Relaxed crystal structures

K3Cu3Sb2 (R-3m), relaxed in r2SCAN+rVV10:
{"group": "R-3m", "cell": {"a": 5.925, "c": 21.589}, "sites": [["K", "3a", 0, 0, 0], ["K", "6c", 0, 0, 0.4155], ["Cu", "9d", 0.5, 0, 0.5], ["Sb", "6c", 0, 0, 0.252]]}

K3Au3As2 (P-3m1), relaxed in r2SCAN+rVV10:
{"group": "P-3m1", "cell": {"a": 6.448, "c": 7.686}, "sites": [["K", "1a", 0, 0, 0], ["K", "2d", "1/3", "2/3", 0.648], ["Au", "3e", 0.5, 0, 0], ["As", "2d", "1/3", "2/3", 0.2172]]}
